Relaxed structures: WTe2 on Mo0.5W0.5Se2

In the stack, the two sheets are strained by up to about 3% to share a cell.

The stack (Mo8Se32Te26W21), relaxed in r2SCAN+rVV10:
87
Lattice="13.0012 0 0 6.5006 11.26 0 0 0 24.6574" pbc="T T F"
Se 3.25 1.876 6.981
Se 6.501 1.876 6.982
Se 9.751 1.875 6.981
Se 13.001 1.876 6.981
Se 4.876 4.692 6.979
Se 8.126 4.692 6.979
Se 11.376 4.692 6.978
Se 14.626 4.692 6.978
Se 6.501 7.506 6.981
Se 9.751 7.506 6.981
Se 13.001 7.506 6.979
Se 16.252 7.506 6.981
Se 8.126 10.322 6.979
Se 11.376 10.322 6.979
Se 14.626 10.322 6.979
Se 17.877 10.322 6.979
W 4.876 2.821 8.665
W 8.126 2.82 8.665
W 11.377 2.819 8.663
W 14.627 2.821 8.663
Mo 3.251 5.626 8.662
Mo 6.501 5.625 8.664
Mo 9.751 5.624 8.663
Mo 13.002 5.625 8.66
W 8.126 8.45 8.664
W 11.375 8.45 8.662
W 14.625 8.451 8.662
W 17.877 8.451 8.664
Mo 6.501 11.255 8.665
Mo 9.75 11.255 8.664
Mo 13 11.255 8.664
Mo 16.251 11.255 8.664
Se 3.252 1.878 10.349
Se 9.751 1.875 10.349
Se 13.004 1.877 10.346
Se 11.379 4.69 10.344
Se 14.628 4.695 10.343
Se 6.501 7.506 10.349
Se 9.751 7.502 10.345
Se 12.999 7.505 10.34
Se 16.249 7.508 10.344
Se 11.374 10.321 10.35
Se 14.622 10.322 10.349
Se 6.5 1.876 10.351
Se 4.876 4.695 10.351
Se 8.128 4.69 10.352
Se 8.126 10.322 10.351
Se 17.875 10.323 10.351
Te 2.31 0.747 14.079
Te 11.808 1.614 14.08
Te 8.309 2.481 14.078
Te 4.811 3.343 14.078
Te 14.31 4.209 14.085
Te 10.807 5.08 14.084
Te 7.31 5.944 14.079
Te 16.814 6.807 14.082
Te 13.313 7.678 14.086
Te 9.811 8.546 14.081
Te 6.311 9.409 14.078
Te 15.813 10.276 14.08
Te 12.314 11.144 14.079
W 0.309 0.17 15.857
W 9.811 1.036 15.859
W 6.311 1.903 15.859
W 2.812 2.767 15.859
W 12.31 3.635 15.859
W 8.809 4.501 15.859
W 5.31 5.366 15.859
W 14.812 6.233 15.859
W 11.311 7.1 15.859
W 7.81 7.966 15.858
W 17.312 8.832 15.858
W 13.812 9.698 15.859
W 10.311 10.564 15.858
Te 2.31 0.747 17.635
Te 11.811 1.614 17.635
Te 8.311 2.48 17.635
Te 4.81 3.346 17.635
Te 14.311 4.212 17.636
Te 10.811 5.078 17.635
Te 7.311 5.945 17.635
Te 16.811 6.811 17.636
Te 13.311 7.677 17.636
Te 9.811 8.543 17.635
Te 6.311 9.409 17.635
Te 15.811 10.275 17.635
Te 12.311 11.141 17.635
